Relaxed point defects in ZnBe3Te4 (R3m)

Each is one defect in a periodic cell, named by the atoms that it adds and removes. Nearby atoms may have rearranged, and its site needn't be the most stable one. Unless it was free, the lattice is the bulk crystal's, which may come from another functional.

One Te vacancy (Be24Te31Zn8), relaxed in r2SCAN+rVV10:
63
Lattice="2.0321 -10.5591 0 -6.0963 -24.6379 0 2.0321 -15.252 -13.3185" pbc="T T T"
Zn 0.076 -39.982 -13.316
Zn -2.05 -36.358 -13.313
Zn 0.118 -25.83 -13.314
Te -2.073 -43.426 -10.729
Te -2.043 -36.362 -10.679
Te -0.006 -32.854 -10.685
Te -2.025 -29.343 -10.691
Te 0.008 -25.81 -10.688
Te 2.022 -22.242 -10.725
Te 0.036 -18.794 -10.732
Te 2.034 -15.245 -10.691
Be -2.03 -38.711 -9.916
Be -4.091 -35.181 -9.887
Be -0.008 -35.196 -9.9
Be -2.047 -31.697 -9.932
Be 0.024 -28.172 -9.946
Be 2.038 -24.613 -9.943
Be 0.008 -21.104 -9.881
Be 2.028 -17.618 -9.898
Te -2.017 -38.714 -7.455
Te -2.038 -31.689 -7.455
Te 0.009 -28.166 -7.47
Te 0 -14.062 -7.472
Te -4.068 -35.191 -7.433
Te -2.034 -24.636 -7.437
Te -0.011 -21.116 -7.428
Te 2.032 -17.606 -7.446
Be -4.057 -37.54 -6.689
Be -4.062 -30.508 -6.692
Be 0.002 -16.423 -6.7
Be -2.04 -34.028 -6.622
Be -2.014 -26.978 -6.647
Be -0.002 -23.461 -6.646
Be 2.022 -19.956 -6.628
Be -2.039 -19.942 -6.632
Te -2.048 -34.023 -4.157
Te -4.047 -30.514 -4.22
Te -2.009 -26.972 -4.185
Te 0 -23.465 -4.196
Te -2.045 -19.931 -4.164
Te -0.008 -16.441 -4.22
Te 2.046 -12.894 -4.212
Te -0.006 -9.409 -4.171
Be 2.036 -15.256 -3.9
Be -4.094 -32.853 -3.362
Be -2.044 -29.304 -3.366
Be -4.038 -25.816 -3.357
Be -2.035 -22.29 -3.391
Be 0.01 -18.789 -3.354
Be -2.011 -15.235 -3.369
Be -0.005 -11.76 -3.366
Te -2.015 -22.3 -0.964
Te -4.237 -32.668 -0.943
Te -2.272 -29.271 -0.946
Te -4.108 -25.939 -0.927
Te 0.085 -18.668 -0.924
Te -1.795 -15.241 -0.946
Te 0.109 -11.945 -0.943
Zn -4.738 -28.49 -0.057
Zn 0.678 -14.471 -0.056
Zn -0.052 -6.288 -0.053
Zn -4.082 -35.094 -0.012
Zn -2.131 -17.632 -0.006
